Relaxed structures: Pnma CaTiO3(001) on I-42d CuGaS2(110)

2 cells of CaTiO3(001) on 2 of CuGaS2(110), with [010] along [1-10]; the film is strained by −1.5% and −3.9% in the plane and +2.2% along its normal. The learned potential PET-MAD placed the film on the substrate, for up to three pairs of terminations. DFT then relaxed up to 6 Å on each side of the interface, with the rest of the substrate held and the rest of the film rigid, and the same atoms of each slab alone.

The interface (28 Ca, 24 Cu, 24 Ga, 84 O, 48 S and 28 Ti atoms), relaxed in r2SCAN+rVV10:
236
Lattice="4.3727 6.0972 0 -8.5019 6.0972 0 0 0 56" pbc="T T F"
S -3.189 2.337 7.488
S -5.254 8.434 7.488
S -7.486 5.406 7.812
S -1.048 5.406 7.812
Cu -1.369 3.237 8.341
Ga -5.573 6.471 8.333
Ga 0.864 6.471 8.333
Cu -3.434 9.334 8.341
Cu -6.149 8.968 9.509
Cu 0.289 8.968 9.509
S 0.088 2.283 9.72
S -4.242 5.25 9.687
S 2.195 5.25 9.687
Ga -2.126 6.092 9.685
Ga 4.312 6.092 9.685
S -1.976 8.38 9.72
Cu -5.294 6.093 11.549
Cu 1.143 6.093 11.549
S -3.174 2.287 11.554
Ga -1.013 3.061 11.564
S -7.455 5.346 11.571
S -1.018 5.346 11.571
S -5.239 8.384 11.554
Ga -3.078 9.158 11.564
Cu 0 0 13.44
S 0.029 2.285 13.441
Ga -4.251 3.049 13.44
Ga 2.186 3.049 13.44
S -4.22 5.337 13.438
S 2.218 5.337 13.438
Cu -2.065 6.097 13.44
S -2.035 8.382 13.441
S -3.187 2.288 15.317
Cu -1.032 3.049 15.316
S -1.003 5.334 15.314
Ga -5.283 6.097 15.316
Ga 1.154 6.097 15.316
S -5.252 8.385 15.317
Cu -3.097 9.146 15.316
S -3.067 11.431 15.314
Ga 0 0 17.191
S 0.031 2.288 17.19
Cu -4.251 3.049 17.191
Cu 2.186 3.049 17.191
S -4.221 5.334 17.193
S 2.216 5.334 17.193
Ga -2.065 6.097 17.191
S -2.033 8.385 17.19
Ga -1.032 3.049 19.067
S -7.438 5.337 19.069
S -1.001 5.337 19.069
Cu -5.283 6.097 19.067
Cu 1.154 6.097 19.067
S -5.254 8.382 19.065
S 1.183 8.382 19.065
Ga -3.097 9.146 19.067
Cu 0 0 20.943
S 0.029 2.285 20.945
Ga -4.251 3.049 20.943
Ga 2.186 3.049 20.943
S -4.22 5.337 20.941
S 2.218 5.337 20.941
Cu -2.065 6.097 20.943
S -2.035 8.382 20.945
S -3.187 2.288 22.82
Cu -1.032 3.049 22.819
S -1.003 5.334 22.817
Ga -5.283 6.097 22.819
Ga 1.154 6.097 22.819
S -5.252 8.385 22.82
Cu -3.097 9.146 22.819
S -3.067 11.431 22.817
S 0.041 2.279 24.667
Cu -4.254 3.061 24.691
S -4.229 5.338 24.701
S 2.212 5.324 24.7
Ga -2.07 6.096 24.7
S -2.029 8.387 24.694
Cu -6.314 9.143 24.696
Ga -4.134 12.183 24.701
Ga -1.027 3.047 26.529
S 1.2 8.332 26.531
S -1.011 5.335 26.582
Cu -5.285 6.049 26.614
Cu 1.157 6.049 26.601
S -5.243 8.346 26.556
Ga -3.103 9.14 26.566
S -3.084 11.429 26.596
S 0.078 2.289 28.374
Ga 2.264 3.179 28.362
Cu -2.152 6.082 28.439
Cu 4.247 6.087 28.426
Ga 0.114 9.115 28.353
S -4.27 5.273 28.484
S -2.078 8.381 28.463
S 2.094 5.397 28.56
O 0.803 8.415 29.971
O -5.477 8.645 29.98
O -1.11 5.507 30.126
O -3.368 11.36 30.127
Ca -1.403 3.231 30.614
Ca -5.723 6.316 30.605
Ca 0.882 6.232 31.009
Ca -3.381 9.232 31.01
O 0.834 1.618 31.131
O -3.282 4.565 31.312
Ti -2.297 6.155 31.326
Ti 4.129 6.171 31.321
Ti 1.877 3.149 31.412
Ti -0.148 9.278 31.415
O -1.451 7.883 31.512
O 2.806 4.803 31.598
O -1.608 1.374 32.083
O 0.303 3.979 32.104
O -5.806 4.416 32.08
O -3.967 7.034 32.066
O -7.969 5.788 32.936
O -5.956 8.615 32.946
O -1.646 5.642 32.966
O 0.583 8.78 32.978
O -3.409 9.274 33.436
O 0.874 6.201 33.475
Ti -0.213 4.687 33.842
Ti -4.432 7.708 33.803
Ti 1.98 7.694 33.811
Ti -2.277 10.771 33.838
Ca 0.665 1.717 33.939
Ca -3.518 4.752 33.913
Ca 3.152 4.569 33.991
Ca -1.105 7.619 34.009
O -1.308 3.151 34.223
O -5.515 6.166 34.232
O 1.138 4.006 35.023
O 3.049 6.657 35.011
O -3.107 7.061 35.012
O -1.229 9.694 35.023
O -0.922 5.562 35.483
O 0.902 8.108 35.484
O -5.177 8.613 35.465
O -3.349 11.16 35.467
O 0.897 1.569 36.175
O -3.354 4.618 36.175
Ti 1.92 3.144 36.607
Ca -1.425 3.236 36.624
Ca 1.013 6.1 36.593
Ti -2.331 6.193 36.607
Ti 4.106 6.193 36.607
Ca -5.676 6.285 36.624
Ca -3.238 9.149 36.593
Ti -0.145 9.242 36.607
O 2.942 4.718 37.04
O -1.309 7.766 37.04
O -1.318 1.224 37.773
O 0.517 3.774 37.777
O -5.569 4.272 37.773
O -3.734 6.822 37.777
O -3.443 2.748 38.183
O -1.607 5.3 38.179
O -7.694 5.796 38.183
O -5.858 8.348 38.179
O 0.818 6.241 38.917
O -3.433 9.29 38.917
Ca 0.702 1.711 39.333
Ti -0.205 4.668 39.348
Ca -3.549 4.76 39.333
Ti -4.456 7.717 39.348
Ti 1.981 7.718 39.349
Ti -2.27 10.767 39.349
Ca 3.14 4.575 39.364
Ca -1.111 7.624 39.364
O -1.229 3.094 39.781
O -5.48 6.143 39.781
O 1.195 4.037 40.518
O 3.031 6.589 40.514
O -3.056 7.085 40.518
O -1.22 9.638 40.514
O -0.931 5.561 40.919
O 0.904 8.112 40.922
O -5.182 8.61 40.919
O -3.347 11.161 40.922
O 0.897 1.569 41.656
O -3.354 4.618 41.656
Ti 1.92 3.144 42.088
Ca -1.425 3.236 42.105
Ca 1.013 6.1 42.074
Ti -2.331 6.193 42.088
Ti 4.106 6.193 42.088
Ca -5.676 6.285 42.105
Ca -3.238 9.149 42.074
Ti -0.145 9.242 42.088
O 2.942 4.718 42.521
O -1.309 7.766 42.521
O -1.318 1.224 43.254
O 0.517 3.774 43.257
O -5.569 4.272 43.254
O -3.734 6.822 43.257
O -3.442 2.746 43.662
O -1.607 5.298 43.66
O -7.693 5.795 43.662
O -5.859 8.346 43.66
O 0.834 6.23 44.419
O -3.417 9.278 44.419
Ca 0.687 1.719 44.809
Ca 3.122 4.59 44.79
Ca -3.564 4.767 44.809
Ca -1.129 7.638 44.79
Ti -0.256 4.703 44.857
Ti -4.507 7.751 44.857
Ti 1.93 7.752 44.855
Ti -2.321 10.801 44.855
O -1.2 3.072 45.248
O -5.451 6.121 45.248
O 1.238 3.936 45.925
O 3.136 6.584 45.924
O -3.013 6.985 45.925
O -1.115 9.633 45.924
O -0.946 5.474 46.408
O 0.978 8.159 46.406
O -5.197 8.523 46.408
O -3.273 11.208 46.406
Ca -1.41 3.225 47.537
Ca -5.661 6.274 47.537
O 0.972 1.516 47.566
Ti 1.762 3.325 47.556
O -3.279 4.565 47.566
Ti 3.884 6.287 47.554
Ti -2.489 6.374 47.556
Ti -0.367 9.335 47.554
Ca 0.789 6.263 47.76
Ca -3.462 9.312 47.76
O 3.174 4.553 48.078
O -1.077 7.602 48.078
O 0.479 4.097 48.492
O -3.772 7.145 48.492
O 2.742 7.252 48.491
O -1.509 10.301 48.491

The strained slab of Pnma CaTiO3(001) alone (28 Ca, 84 O and 28 Ti atoms), relaxed in r2SCAN+rVV10:
140
Lattice="4.3727 6.0972 0 -8.5019 6.0972 0 0 0 32" pbc="T T F"
O -0.91 5.243 6.858
O 1.199 8.184 6.858
O -5.161 8.291 6.857
O -3.051 11.233 6.858
O 0.638 1.743 7.271
O -3.612 4.791 7.272
Ca -1.224 3.078 7.594
Ca -5.474 6.126 7.595
Ti 2.059 2.962 7.792
O 2.859 4.767 7.797
Ti -2.192 6.011 7.792
Ca 0.981 6.114 7.816
Ti 4.312 6.103 7.792
O -1.393 7.816 7.795
Ca -3.271 9.163 7.815
Ti 0.061 9.152 7.792
O -1.408 1.171 8.938
O 0.523 3.864 8.938
O -5.66 4.22 8.938
O -3.728 6.913 8.938
O -3.556 2.758 9.421
O -1.669 5.389 9.421
O -7.806 5.808 9.421
O -5.92 8.437 9.421
O 0.762 6.27 10.098
O -3.49 9.32 10.098
Ti -0.174 4.635 10.499
Ca 3.132 4.571 10.521
Ca -1.119 7.619 10.522
Ti -4.425 7.684 10.499
Ti 2.011 7.681 10.5
Ti -2.24 10.729 10.5
Ca 0.69 1.705 10.55
Ca -3.56 4.753 10.55
O -1.262 3.105 10.926
O -5.512 6.153 10.926
O 1.189 4.036 11.676
O 3.016 6.582 11.675
O -3.062 7.085 11.676
O -1.235 9.63 11.675
O -0.94 5.554 12.101
O 0.894 8.111 12.103
O -5.191 8.603 12.101
O -3.357 11.16 12.103
O 0.895 1.558 12.823
O -3.356 4.607 12.823
Ca 1.011 6.089 13.241
Ca -3.24 9.138 13.241
Ti 1.918 3.134 13.255
Ca -1.427 3.225 13.272
Ti -2.333 6.182 13.255
Ti 4.104 6.182 13.255
Ca -5.678 6.274 13.272
Ti -0.147 9.231 13.255
O 2.94 4.707 13.688
O -1.311 7.756 13.688
O -1.32 1.213 14.421
O 0.515 3.763 14.425
O -5.571 4.261 14.421
O -3.736 6.811 14.425
O -3.445 2.737 14.831
O -1.609 5.289 14.828
O -7.696 5.785 14.831
O -5.86 8.337 14.828
O 0.816 6.23 15.565
O -3.435 9.279 15.565
Ca 0.7 1.701 15.982
Ca 3.138 4.564 16.012
Ca -3.551 4.749 15.982
Ti -0.207 4.657 15.997
Ca -1.113 7.613 16.012
Ti -4.458 7.706 15.997
Ti 1.979 7.707 15.997
Ti -2.272 10.756 15.997
O -1.231 3.083 16.43
O -5.482 6.132 16.43
O 1.194 4.026 17.166
O 3.03 6.579 17.163
O -3.057 7.074 17.166
O -1.221 9.627 17.163
O -0.932 5.55 17.567
O 0.902 8.101 17.57
O -5.183 8.599 17.567
O -3.349 11.15 17.57
O 0.895 1.558 18.304
O -3.356 4.607 18.304
Ti 1.918 3.134 18.736
Ca 1.011 6.089 18.722
Ti -2.333 6.182 18.736
Ti 4.104 6.182 18.736
Ca -3.24 9.138 18.722
Ti -0.147 9.231 18.736
Ca -1.427 3.225 18.753
Ca -5.678 6.274 18.753
O 2.94 4.707 19.169
O -1.311 7.756 19.169
O -1.32 1.213 19.902
O 0.515 3.763 19.906
O -5.571 4.261 19.902
O -3.736 6.811 19.906
O -3.444 2.735 20.31
O -1.609 5.287 20.308
O -7.695 5.784 20.31
O -5.86 8.335 20.308
O 0.833 6.219 21.067
O -3.418 9.268 21.067
Ca 3.121 4.579 21.439
Ca -1.13 7.627 21.439
Ca 0.685 1.708 21.457
Ti -0.258 4.692 21.505
Ca -3.566 4.756 21.457
Ti -4.509 7.74 21.505
Ti 1.928 7.741 21.504
Ti -2.323 10.79 21.504
O -1.202 3.062 21.896
O -5.453 6.11 21.896
O 1.236 3.925 22.573
O 3.134 6.573 22.572
O -3.015 6.974 22.573
O -1.117 9.622 22.572
O -0.947 5.463 23.057
O 0.976 8.148 23.055
O -5.198 8.512 23.057
O -3.275 11.197 23.055
O 0.97 1.505 24.215
Ca -1.412 3.214 24.186
Ti 1.76 3.314 24.204
O -3.281 4.554 24.215
Ca -5.663 6.263 24.186
Ti 3.882 6.276 24.203
Ti -2.491 6.363 24.204
Ti -0.368 9.325 24.203
Ca 0.788 6.252 24.409
Ca -3.463 9.301 24.409
O 3.173 4.542 24.726
O -1.078 7.591 24.726
O 0.478 4.086 25.14
O -3.773 7.134 25.14
O 2.74 7.241 25.139
O -1.511 10.29 25.139
